Relaxed structures from a DFT study of interstitial H in amorphous In-Ga-Zn oxide (In:Ga:Zn = 2:1:1)

They can include metastable forms and reference structures, such as a clean host or a free molecule. Learned potentials proposed many of the starting structures, and made any amorphous part.

A periodic cell (Ga18HIn36O99Zn18, charge +1), relaxed in r2SCAN:
172
Lattice="12.996 0 0 0 12.996 0 0 0 12.996" pbc="T T T"
O 3.386 1.34 0.071
Zn 4.166 11.716 0.178
O 10.952 12.449 0.282
O 10.479 2.188 0.36
In 10.513 6.526 0.414
O 8.346 12.523 0.496
In 7.304 8.805 0.791
O 5.505 12.93 0.896
In 12.137 3.548 1.03
In 4.863 6.75 1.031
Zn 8.918 3.591 1.085
Zn 6.05 3.825 1.215
O 9.02 7.761 1.192
O 0.99 10.51 1.241
Ga 9.744 0.626 1.255
Zn 2.534 4.455 1.317
Ga 2.489 9.188 1.407
O 8.163 1.885 1.549
O 0.64 5.101 1.493
O 10.442 4.727 1.697
O 1.18 0.557 1.85
O 1.182 7.896 1.896
O 3.601 10.807 1.937
Zn 6.99 12.157 1.929
In 4.14 1.257 2.01
O 11.566 7.339 2.103
O 6.791 10.274 2.14
O 6.472 7.444 2.3
O 3.862 8.237 2.268
O 4.071 5.35 2.382
O 7.47 4.442 2.486
O 2.761 2.95 2.592
In 12.755 9.43 2.624
O 10.792 10.122 2.592
O 5.475 2.659 2.749
In 1.948 11.888 2.739
O 12.198 2.496 2.898
In 9.878 8.267 2.993
O 10.092 0.315 3.054
In 5.049 9.706 3.106
In 0.174 6.373 3.19
Ga 7.249 6.107 3.253
In 1.164 1.96 3.498
In 7.407 2.219 3.485
Ga 10.159 4.873 3.515
O 6.889 0.112 3.616
Zn 3.544 6.771 3.648
Zn 4.195 3.836 3.655
O 3.237 0.382 3.771
Zn 10.236 11.472 3.821
Ga 10.836 1.778 3.874
O 9.032 6.307 3.875
O 0.918 10.681 3.976
O 9.549 3.192 4.127
O 11.734 5.276 4.338
O 1.883 6.158 4.431
O 12.896 8.16 4.49
O 6.433 6.418 4.912
O 3.718 8.137 5.041
O 9.684 8.774 4.954
O 5.807 10.247 4.963
Ga 6.891 11.862 4.967
O 0.94 3.183 5.2
O 8.685 11.532 5.259
O 0.984 0.571 5.354
O 4.24 4.503 5.4
O 11.432 11.249 5.423
O 7.182 2.758 5.538
Ga 2.877 0.425 5.635
O 10.905 1.393 5.672
Zn 8.895 6.972 5.814
In 1.684 7.901 5.838
In 2.173 4.645 5.911
In 5.603 8.175 5.907
In 11.594 9.043 5.882
In 0.495 11.553 5.85
Ga 11.835 5.51 6.172
O 2.8 11.66 6.197
Zn 12.787 2.089 6.319
In 6.194 4.83 6.266
O 5.853 12.595 6.31
Zn 10.288 12.639 6.312
In 9.331 3.136 6.363
Zn 8.903 9.977 6.397
O 10.76 6.949 6.577
O 7.632 8.461 6.638
In 5.854 1.657 6.743
O 0.489 6.082 6.684
O 3.726 1.591 6.801
O 8.333 5.059 6.786
O 0.627 9.535 6.797
O 11.259 3.968 6.945
In 4.552 11.176 7.173
O 4.859 9.15 7.656
O 10.487 9.555 7.65
O 5.955 6.631 7.83
O 2.4 7.423 7.841
O 5.527 3.618 7.871
O 2.324 4.447 7.951
O 12.738 11.945 8.026
O 9.499 12.216 7.971
O 12.673 1.928 8.213
O 9.637 2.417 8.282
Zn 10.556 7.718 8.327
Ga 7.21 7.924 8.345
O 7.042 1.296 8.416
In 3.492 2.916 8.61
In 1.181 10.445 8.643
Zn 8.571 5.284 8.701
In 1.05 6.011 8.715
Ga 11.372 3.175 8.76
Ga 3.658 8.296 8.8
In 10.986 11.164 9.034
O 2.324 12.238 8.97
O 8.817 7.228 9.056
O 5.147 11.56 9.147
Zn 5.378 5.406 9.157
In 0.819 0.597 9.273
In 8.881 0.712 9.313
Zn 5.762 0.291 9.515
O 12.614 4.537 9.55
O 12.079 7.259 9.515
Zn 6.678 2.868 9.611
O 7.349 9.167 9.651
O 2.782 9.637 9.733
O 10.029 4.724 9.825
O 4.88 1.919 9.955
O 7.104 4.751 10.002
O 2.055 2.243 10.112
O 4.148 4.537 10.277
O 12.814 10.139 10.251
Zn 3.449 11.497 10.339
O 4.191 7.399 10.381
Ga 11.408 5.765 10.532
O 11.097 2.526 10.593
O 10.229 9.725 10.586
O 10.233 12.586 10.571
In 6.559 10.721 10.659
O 1.474 5.962 10.809
Ga 8.778 8.373 10.765
O 7.174 12.675 10.836
O 8.22 2.123 10.905
Ga 11.766 8.609 10.86
Ga 9.54 3.388 11.093
In 0.891 3.741 11.079
O 0.212 12.97 11.215
Ga 3.259 5.755 11.32
O 10.304 7.287 11.435
O 7.522 7.152 11.598
O 4.769 10.56 11.649
In 4.087 2.736 11.705
Ga 4.102 8.79 11.67
In 11.483 0.931 11.844
Ga 7.265 5.306 11.77
H 6.625 7.563 11.795
O 8.086 9.845 12.09
In 0.94 10.4 12.086
O 2.485 11.877 12.128
In 9.591 11.316 12.163
O 12.046 5.408 12.29
O 2.615 4.06 12.379
O 8.868 4.589 12.394
O 12.77 8.497 12.382
In 7.07 0.98 12.568
O 0.186 2.441 12.59
O 5.954 2.676 12.639
O 2.54 9.053 12.559
O 5.548 8.257 12.716
In 1.48 0.7 12.76
O 5.854 5.277 12.907
O 3.04 6.541 12.963
In 0.891 6.806 12.969

A periodic cell (Ga18HIn36O99Zn18, charge +1), relaxed in HSE06:
172
Lattice="12.996 0 0 0 12.996 0 0 0 12.996" pbc="T T T"
O 3.358 1.344 0.056
Zn 4.145 11.698 0.172
O 10.92 12.454 0.252
O 10.494 2.184 0.381
In 10.551 6.567 0.427
O 8.333 12.55 0.488
In 7.325 8.783 0.776
O 5.476 12.93 0.89
In 12.136 3.556 1.035
In 4.866 6.736 1.039
Zn 8.938 3.591 1.087
Zn 6.074 3.81 1.206
O 9.057 7.793 1.2
Ga 9.742 0.63 1.256
Zn 2.524 4.444 1.318
O 0.998 10.486 1.26
Ga 2.5 9.172 1.433
O 0.636 5.112 1.496
O 8.171 1.893 1.57
O 10.45 4.745 1.693
O 1.181 0.543 1.849
O 1.194 7.888 1.917
O 3.598 10.797 1.943
Zn 6.972 12.166 1.916
In 4.122 1.261 1.987
O 11.581 7.342 2.128
O 6.798 10.273 2.078
O 6.495 7.42 2.271
O 3.885 8.235 2.291
O 4.047 5.358 2.38
O 7.464 4.434 2.501
O 2.753 2.935 2.585
O 10.833 10.111 2.623
O 5.467 2.641 2.732
In 12.783 9.427 2.66
In 1.953 11.883 2.735
O 12.211 2.502 2.897
O 10.117 0.321 3.045
In 9.901 8.274 3.002
In 5.084 9.716 3.056
In 0.181 6.375 3.204
Ga 7.252 6.102 3.261
In 1.165 1.948 3.49
In 7.386 2.204 3.48
Ga 10.168 4.887 3.512
O 6.893 0.095 3.62
Zn 4.199 3.833 3.632
Zn 3.534 6.771 3.669
O 3.233 0.381 3.752
Zn 10.265 11.482 3.822
Ga 10.84 1.791 3.867
O 9.034 6.312 3.871
O 0.934 10.694 3.98
O 9.569 3.21 4.136
O 11.736 5.292 4.344
O 1.868 6.146 4.445
O 12.911 8.165 4.518
O 6.419 6.422 4.91
O 5.833 10.212 4.904
O 9.707 8.768 4.955
Ga 6.892 11.84 4.965
O 3.696 8.092 5.098
O 0.97 3.154 5.198
O 8.689 11.525 5.253
O 0.995 0.554 5.351
O 4.24 4.487 5.386
O 11.457 11.25 5.43
O 7.186 2.733 5.525
Ga 2.886 0.427 5.618
O 10.916 1.398 5.659
Zn 8.901 6.978 5.812
In 2.179 4.63 5.896
In 1.68 7.883 5.875
In 5.59 8.192 5.907
In 11.603 9.056 5.889
In 0.517 11.543 5.854
Ga 11.835 5.522 6.178
O 2.812 11.674 6.201
Zn 12.793 2.071 6.311
In 6.181 4.837 6.259
O 5.856 12.56 6.315
Zn 10.305 12.64 6.307
In 9.336 3.161 6.351
Zn 8.906 9.968 6.381
O 10.763 6.956 6.587
O 7.619 8.467 6.633
In 5.873 1.633 6.73
O 0.49 6.068 6.701
O 3.757 1.576 6.788
O 8.316 5.055 6.78
O 0.635 9.546 6.811
O 11.249 3.986 6.949
In 4.525 11.2 7.216
O 10.491 9.565 7.644
O 4.834 9.172 7.65
O 5.955 6.647 7.831
O 5.535 3.617 7.855
O 2.342 4.434 7.926
O 2.387 7.41 7.867
O 9.505 12.241 7.966
O 12.708 11.937 8.053
O 12.67 1.932 8.209
O 9.631 2.439 8.262
Zn 10.563 7.732 8.335
Ga 7.208 7.937 8.342
O 7.039 1.284 8.406
In 3.509 2.914 8.593
Zn 8.572 5.306 8.697
In 1.069 5.972 8.715
In 1.139 10.456 8.67
Ga 11.374 3.179 8.754
Ga 3.638 8.313 8.802
In 10.958 11.171 9.032
O 2.286 12.24 8.973
Zn 5.387 5.402 9.147
O 8.813 7.25 9.053
O 5.117 11.577 9.172
In 0.811 0.614 9.275
In 8.894 0.739 9.284
Zn 5.778 0.297 9.53
O 12.069 7.264 9.536
Zn 6.668 2.871 9.594
O 12.615 4.527 9.567
O 7.336 9.174 9.654
O 2.748 9.646 9.717
O 10.031 4.746 9.826
O 4.874 1.926 9.948
O 7.109 4.753 10
O 2.062 2.262 10.08
O 4.155 4.543 10.272
O 12.825 10.143 10.308
Zn 3.412 11.484 10.345
O 4.176 7.416 10.38
Ga 11.417 5.768 10.543
O 11.055 2.521 10.58
O 10.233 9.734 10.574
O 10.206 12.597 10.559
In 6.534 10.712 10.66
O 1.48 5.929 10.8
Ga 8.779 8.386 10.763
O 8.201 2.112 10.875
Ga 11.765 8.612 10.877
O 7.146 12.654 10.861
Ga 9.505 3.397 11.054
In 0.917 3.734 11.075
O 0.198 0.058 11.209
Ga 3.262 5.749 11.316
O 10.297 7.311 11.454
O 7.525 7.153 11.597
O 4.756 10.537 11.65
In 4.084 2.73 11.695
Ga 4.112 8.765 11.694
In 11.455 0.947 11.837
Ga 7.261 5.309 11.768
H 6.632 7.558 11.797
O 8.089 9.849 12.081
In 0.957 10.349 12.117
In 9.556 11.343 12.139
O 2.447 11.868 12.134
O 12.04 5.441 12.302
O 2.636 4.06 12.376
O 8.839 4.552 12.38
O 12.786 8.461 12.389
In 7.054 0.971 12.557
O 0.189 2.479 12.594
O 5.938 2.65 12.64
O 2.564 9.052 12.588
O 5.558 8.238 12.729
In 1.456 0.705 12.765
O 5.859 5.271 12.911
O 3.046 6.551 12.949
In 0.902 6.79 12.987

A periodic cell (Ga18HIn36O99Zn18, net moment 1 μB), relaxed in r2SCAN:
172
Lattice="12.996 0 0 0 12.996 0 0 0 12.996" pbc="T T T"
O 3.267 0.973 0.128
O 10.356 2.313 0.125
O 5.314 8.452 0.124
Zn 4.164 11.709 0.143
O 5.43 2.597 0.24
O 2.988 6.214 0.164
O 10.855 12.55 0.159
In 10.469 6.464 0.406
O 8.289 12.728 0.411
In 7.36 8.618 0.472
O 5.549 12.861 0.92
In 12.06 3.561 0.956
In 4.824 6.723 1.123
Ga 9.723 0.761 1.15
O 8.984 7.631 1.221
O 1.091 10.416 1.182
Zn 8.688 3.875 1.264
Zn 2.518 4.451 1.389
Ga 2.551 9.06 1.44
Zn 5.815 4.022 1.512
O 0.602 5.047 1.499
O 8.143 2.043 1.57
O 10.414 4.724 1.768
O 3.714 10.665 1.83
Zn 7.077 12.014 1.818
O 1.03 0.364 1.909
O 1.15 7.833 1.861
O 7.112 10.145 1.912
In 4.277 1.305 1.957
O 11.539 7.346 2.086
O 6.453 7.5 2.367
O 4.246 5.2 2.471
O 3.788 8.1 2.487
O 10.838 10.167 2.543
O 2.772 2.903 2.578
O 7.366 4.544 2.612
In 12.786 9.426 2.571
In 2.111 11.787 2.708
O 12.171 2.471 2.791
In 5.349 9.482 2.756
In 9.839 8.356 2.917
O 10.021 0.406 2.963
O 5.483 2.572 3.084
In 0.146 6.366 3.182
In 1.124 1.894 3.409
Ga 7.205 6.199 3.387
O 6.864 12.955 3.496
In 7.436 2.021 3.555
Ga 10.145 4.928 3.577
O 3.281 0.359 3.663
Zn 10.204 11.512 3.748
Ga 10.818 1.83 3.831
Zn 4.123 3.704 3.836
O 9.018 6.365 3.924
Zn 3.671 6.588 3.885
O 0.982 10.63 3.914
O 9.553 3.235 4.143
O 11.742 5.263 4.373
O 1.841 6.104 4.407
O 12.897 8.151 4.469
O 5.896 10.146 4.665
O 9.666 8.905 4.884
Ga 6.838 11.778 4.909
O 6.412 6.559 5.039
O 0.918 3.152 5.13
O 8.682 11.59 5.183
O 1.004 0.575 5.262
O 3.675 7.904 5.314
O 11.475 11.283 5.34
O 4.151 4.674 5.445
Ga 2.91 0.456 5.511
O 10.976 1.389 5.605
O 7.416 2.311 5.604
Zn 8.87 7.209 5.737
In 11.584 9.085 5.787
In 0.553 11.541 5.762
In 2.047 4.645 5.931
In 1.648 7.861 5.874
In 5.55 8.451 5.927
O 2.786 11.689 6.057
Ga 11.778 5.525 6.201
Zn 10.314 12.668 6.215
Zn 12.822 2.017 6.269
O 5.846 12.489 6.315
In 9.254 3.128 6.371
In 6.022 5.073 6.492
O 10.692 6.975 6.508
Zn 8.944 10.154 6.487
O 7.634 8.599 6.623
O 0.441 6.087 6.733
O 0.624 9.545 6.743
O 3.76 1.538 6.761
In 5.908 1.558 6.815
O 8.161 4.934 6.904
O 11.139 4.024 7.01
In 4.314 11.5 7.429
O 10.565 9.523 7.596
O 4.714 9.422 7.661
O 5.545 3.517 7.825
O 9.513 12.053 7.822
O 5.877 6.758 7.916
O 2.258 4.454 7.966
O 2.29 7.525 7.993
O 12.817 11.94 7.992
O 12.715 1.937 8.175
O 9.667 2.274 8.226
Zn 10.595 7.694 8.286
Ga 7.291 7.91 8.286
O 7.011 1.311 8.584
In 3.586 3.068 8.638
In 1.183 10.371 8.598
Ga 11.33 3.118 8.745
Zn 8.555 5.234 8.772
In 1.022 6.021 8.796
Ga 3.649 8.416 8.806
O 2.458 12.169 8.795
O 8.858 7.188 9.017
In 11.061 11.099 8.972
In 0.919 0.561 9.146
In 8.912 0.584 9.16
O 5.174 11.832 9.295
O 12.084 7.166 9.487
O 7.443 9.212 9.507
Zn 6.678 3.062 9.611
O 12.577 4.489 9.558
Zn 5.364 5.946 9.628
O 2.714 9.668 9.843
O 9.937 4.628 9.95
Zn 5.993 0.442 9.992
O 4.94 2.055 10.066
O 2.129 2.207 10.059
O 7.023 4.941 10.09
O 12.825 10.058 10.191
O 4.13 4.624 10.262
O 4.432 7.595 10.305
Zn 3.452 11.516 10.363
O 10.392 12.594 10.383
O 11.06 2.496 10.547
Ga 11.336 5.697 10.545
O 10.242 9.663 10.476
In 6.566 10.692 10.518
O 7.683 12.447 10.595
Ga 8.785 8.387 10.71
Ga 11.743 8.553 10.818
O 1.437 5.858 10.92
In 0.777 3.57 11.039
O 8.025 2.26 11.114
O 0.283 12.985 11.073
Ga 9.562 3.299 11.378
O 10.366 7.24 11.418
Ga 3.132 5.401 11.534
H 5.619 0.266 11.631
O 4.831 10.554 11.618
In 11.535 0.901 11.717
O 7.582 7.349 11.693
Ga 4.209 8.794 11.713
In 3.893 2.421 11.784
Ga 7.338 5.556 11.846
O 8.092 9.939 11.973
In 1.067 10.123 11.999
In 9.385 11.545 11.954
O 2.441 11.708 12.064
O 11.979 5.268 12.31
O 12.794 8.403 12.312
O 2.497 3.804 12.406
O 8.876 4.715 12.507
O 0.131 2.306 12.607
O 2.595 8.768 12.578
In 1.322 0.44 12.848
In 6.999 1.295 12.785
O 5.919 5.331 12.971
In 0.849 6.722 12.992

A periodic cell (Ga18HIn36O99Zn18, net moment 1 μB), relaxed in HSE06:
172
Lattice="12.996 0 0 0 12.996 0 0 0 12.996" pbc="T T T"
O 2.992 6.438 0.031
In 0.842 6.729 0
O 5.331 8.332 0.028
O 3.349 1.295 0.073
Zn 4.063 11.44 0.195
O 10.997 12.463 0.241
O 10.454 2.178 0.26
H 5.312 0.559 0.373
In 10.517 6.525 0.395
O 8.391 12.626 0.417
In 7.342 8.591 0.472
In 12.086 3.542 0.997
O 5.281 12.797 0.986
In 4.847 6.633 1.074
Ga 9.819 0.649 1.235
Zn 5.983 3.729 1.229
Zn 8.816 3.742 1.196
O 9.033 7.701 1.196
O 1.06 10.438 1.272
Zn 2.483 4.414 1.401
Ga 2.541 9.027 1.445
O 8.209 1.945 1.547
O 0.597 5.062 1.499
O 10.44 4.731 1.721
O 6.941 10.188 1.786
Zn 7.039 12.073 1.762
O 1.437 0.493 1.914
O 1.145 7.843 1.882
O 3.662 10.606 1.936
In 3.849 1.262 2.098
O 11.55 7.33 2.106
O 6.479 7.431 2.296
O 4.087 5.223 2.399
O 3.825 8.059 2.412
O 7.361 4.444 2.5
In 12.771 9.42 2.63
O 10.817 10.115 2.576
O 2.658 2.938 2.748
O 12.149 2.401 2.817
O 5.39 2.523 2.763
In 5.332 9.432 2.772
In 2.084 11.741 2.809
O 10.074 0.319 3.03
In 9.856 8.288 2.953
In 0.153 6.373 3.192
Ga 7.202 6.097 3.305
In 7.329 2.021 3.441
Ga 10.166 4.907 3.539
O 6.882 12.937 3.478
In 1.036 1.919 3.551
Zn 4.236 3.766 3.725
O 3.353 0.198 3.837
Zn 3.582 6.627 3.801
Zn 10.23 11.46 3.8
Ga 10.776 1.799 3.871
O 8.992 6.301 3.885
O 0.866 10.694 3.988
O 9.582 3.241 4.139
O 11.734 5.302 4.354
O 1.819 6.101 4.423
O 12.896 8.161 4.497
O 5.915 10.096 4.654
O 6.363 6.48 4.938
O 9.689 8.78 4.915
Ga 6.824 11.757 4.883
O 0.833 3.182 5.219
O 3.649 7.949 5.238
O 8.646 11.529 5.227
O 0.98 0.567 5.319
O 4.174 4.59 5.405
O 11.412 11.252 5.418
O 7.328 2.442 5.471
Ga 2.867 0.403 5.629
O 10.89 1.369 5.646
Zn 8.869 7.004 5.792
In 2.09 4.623 5.899
In 1.643 7.866 5.891
In 5.559 8.346 5.85
In 11.583 9.052 5.853
In 0.467 11.551 5.859
Ga 11.815 5.518 6.187
O 2.719 11.655 6.221
Zn 12.702 2.075 6.33
In 9.25 3.143 6.345
O 5.804 12.483 6.258
Zn 10.209 12.633 6.258
In 6.029 5.053 6.435
Zn 8.9 9.985 6.366
O 10.72 6.946 6.571
O 7.603 8.491 6.6
In 5.885 1.585 6.684
O 0.465 6.084 6.721
O 3.752 1.545 6.787
O 8.215 5.029 6.808
O 0.591 9.534 6.809
O 11.205 3.981 6.934
In 4.396 11.334 7.348
O 4.815 9.294 7.617
O 10.487 9.566 7.615
O 5.539 3.539 7.764
O 2.326 4.463 7.929
O 5.908 6.716 7.913
O 2.345 7.469 7.931
O 12.744 11.94 8.049
O 9.487 12.216 7.952
O 12.68 1.932 8.226
O 9.66 2.416 8.248
Zn 10.575 7.739 8.316
Ga 7.209 8.003 8.316
O 7.055 1.34 8.387
In 3.56 2.997 8.578
Ga 11.366 3.189 8.73
Zn 8.535 5.338 8.709
In 1.075 6.002 8.746
In 1.158 10.428 8.654
Ga 3.669 8.371 8.764
O 2.363 12.219 8.923
O 8.807 7.279 9.025
In 10.972 11.174 8.994
In 0.881 0.607 9.228
In 8.889 0.742 9.241
O 5.149 11.678 9.237
Zn 6.644 3.046 9.449
O 12.611 4.544 9.53
O 12.114 7.268 9.489
Zn 5.825 0.395 9.566
Zn 5.359 5.861 9.564
O 7.386 9.266 9.584
O 2.77 9.662 9.734
O 10.02 4.783 9.816
O 4.925 2.015 9.947
O 7.062 4.902 10.046
O 2.103 2.269 10.06
O 4.157 4.572 10.31
O 4.344 7.496 10.296
O 12.865 10.133 10.302
Zn 3.436 11.482 10.367
Ga 11.427 5.792 10.515
O 10.273 9.737 10.539
O 10.24 12.636 10.533
O 11.142 2.6 10.591
In 6.609 10.792 10.645
Ga 8.777 8.389 10.723
O 8.263 2.282 10.793
Ga 11.793 8.611 10.843
O 7.261 12.755 10.807
O 1.44 5.855 10.863
In 0.83 3.641 11.046
Ga 9.612 3.487 11.124
O 0.252 0.068 11.158
O 10.378 7.306 11.408
Ga 3.151 5.516 11.48
O 4.822 10.516 11.62
In 4.076 2.646 11.696
O 7.619 7.299 11.721
Ga 4.182 8.738 11.681
In 11.502 0.949 11.777
Ga 7.33 5.512 11.811
O 8.134 9.946 12
In 0.997 10.256 12.124
In 9.648 11.339 12.118
O 2.448 11.807 12.12
O 12.002 5.36 12.29
In 7.469 1.213 12.396
O 2.6 3.925 12.437
O 8.87 4.624 12.428
O 12.8 8.43 12.365
O 0.19 2.404 12.626
O 2.606 8.978 12.578
In 1.454 0.618 12.792
O 5.841 2.339 12.815
O 5.887 5.194 12.904

A periodic cell (Ga18HIn36O99Zn18, charge -1), relaxed in r2SCAN:
172
Lattice="12.996 0 0 0 12.996 0 0 0 12.996" pbc="T T T"
O 10.344 2.322 0.129
O 5.323 8.458 0.147
O 10.824 12.563 0.137
O 3.251 0.946 0.167
O 2.979 6.193 0.172
Zn 4.179 11.743 0.162
O 5.393 2.582 0.301
In 10.445 6.441 0.4
O 8.256 12.703 0.406
In 7.371 8.622 0.484
In 12.053 3.55 0.96
O 5.511 12.836 1.05
Ga 9.677 0.758 1.133
In 4.822 6.715 1.119
Zn 8.689 3.837 1.248
O 8.973 7.604 1.239
O 1.09 10.407 1.168
Zn 2.526 4.429 1.375
Ga 2.556 9.048 1.438
Zn 5.813 4.018 1.519
O 0.605 5.033 1.494
O 8.119 2.021 1.565
O 10.408 4.709 1.769
O 3.703 10.638 1.838
O 0.994 0.341 1.918
O 1.148 7.827 1.851
O 7.132 10.127 1.947
Zn 7.073 12.004 1.855
In 4.297 1.306 1.992
O 11.539 7.331 2.07
O 6.447 7.487 2.368
O 4.255 5.189 2.467
O 3.788 8.081 2.492
O 10.841 10.155 2.54
O 2.768 2.902 2.587
O 7.371 4.539 2.599
In 12.79 9.425 2.562
In 2.114 11.78 2.696
O 12.173 2.47 2.798
In 5.348 9.474 2.758
O 10.024 0.395 2.945
In 9.847 8.343 2.919
O 5.481 2.566 3.155
In 0.145 6.362 3.172
In 1.126 1.878 3.408
Ga 7.217 6.192 3.377
O 6.902 12.957 3.537
In 7.443 2.013 3.563
Ga 10.147 4.914 3.576
O 3.244 0.364 3.668
Zn 10.195 11.505 3.737
Ga 10.815 1.815 3.821
Zn 4.117 3.708 3.848
O 9.026 6.352 3.925
Zn 3.682 6.569 3.898
O 0.985 10.624 3.908
O 9.558 3.225 4.144
O 11.744 5.264 4.373
O 1.835 6.111 4.401
O 12.896 8.149 4.459
O 5.888 10.149 4.672
O 9.667 8.89 4.883
Ga 6.85 11.774 4.929
O 6.444 6.571 5.039
O 0.914 3.148 5.123
O 8.696 11.572 5.182
O 0.99 0.574 5.272
O 3.679 7.903 5.315
O 11.479 11.273 5.326
O 4.139 4.737 5.425
Ga 2.899 0.46 5.515
O 10.977 1.379 5.596
O 7.435 2.311 5.616
Zn 8.86 7.199 5.74
In 11.584 9.078 5.778
In 0.552 11.537 5.754
In 2.037 4.646 5.918
In 1.653 7.859 5.875
In 5.552 8.456 5.936
O 2.781 11.691 6.056
Ga 11.778 5.527 6.202
Zn 10.317 12.661 6.202
Zn 12.818 2.018 6.269
O 5.862 12.492 6.335
In 9.259 3.125 6.383
In 6.035 5.089 6.482
O 10.689 6.972 6.511
Zn 8.958 10.165 6.514
O 7.643 8.621 6.627
O 3.764 1.547 6.736
O 0.439 6.101 6.733
O 0.632 9.54 6.739
In 5.91 1.575 6.82
O 8.183 4.954 6.896
O 11.149 4.019 7.007
In 4.314 11.514 7.424
O 4.694 9.436 7.647
O 10.588 9.518 7.595
O 5.545 3.543 7.784
O 9.515 12.03 7.801
O 2.216 4.436 7.948
O 5.891 6.785 7.894
O 2.299 7.523 8.008
O 12.83 11.944 7.974
O 12.71 1.931 8.172
O 9.686 2.26 8.232
Zn 10.598 7.694 8.289
Ga 7.304 7.929 8.288
O 7.017 1.341 8.583
In 1.19 10.383 8.589
In 3.59 3.125 8.655
Ga 11.336 3.113 8.75
Zn 8.551 5.241 8.773
In 1.026 6.019 8.803
Ga 3.649 8.439 8.814
O 2.465 12.178 8.798
O 8.862 7.196 9.021
In 11.077 11.105 8.965
In 0.925 0.57 9.149
In 8.9 0.562 9.146
O 5.17 11.82 9.289
O 12.086 7.165 9.489
O 7.434 9.215 9.522
Zn 6.669 3.056 9.631
O 12.576 4.496 9.553
Zn 5.384 6.003 9.624
O 2.702 9.68 9.853
Zn 5.946 0.447 9.964
O 4.892 2.136 10.019
O 9.93 4.633 9.952
O 2.101 2.208 10.055
O 7.016 4.95 10.083
O 4.091 4.736 10.186
O 12.83 10.058 10.179
O 4.496 7.671 10.294
O 10.458 12.621 10.341
Zn 3.463 11.528 10.371
Ga 11.335 5.695 10.544
O 10.247 9.667 10.461
In 6.58 10.721 10.526
O 11.09 2.529 10.569
O 7.782 12.383 10.557
Ga 8.78 8.402 10.726
Ga 11.743 8.559 10.815
O 1.427 5.839 10.939
In 0.771 3.56 11.043
O 8.019 2.27 11.13
O 0.293 12.985 11.079
Ga 9.554 3.293 11.381
O 10.368 7.249 11.422
Ga 3.134 5.376 11.544
H 5.616 0.381 11.617
O 4.851 10.58 11.638
In 11.539 0.905 11.712
O 7.585 7.344 11.703
Ga 4.241 8.822 11.727
In 3.908 2.337 11.791
Ga 7.331 5.553 11.844
In 9.368 11.574 11.897
O 8.114 9.919 11.986
In 1.094 10.107 11.978
O 2.45 11.701 12.067
O 11.972 5.266 12.311
O 12.813 8.4 12.294
O 2.533 3.769 12.39
O 8.877 4.727 12.511
O 0.137 2.303 12.622
O 2.619 8.757 12.575
In 6.912 1.215 12.754
In 1.311 0.421 12.861
O 5.9 5.322 12.95
In 0.838 6.706 12.988
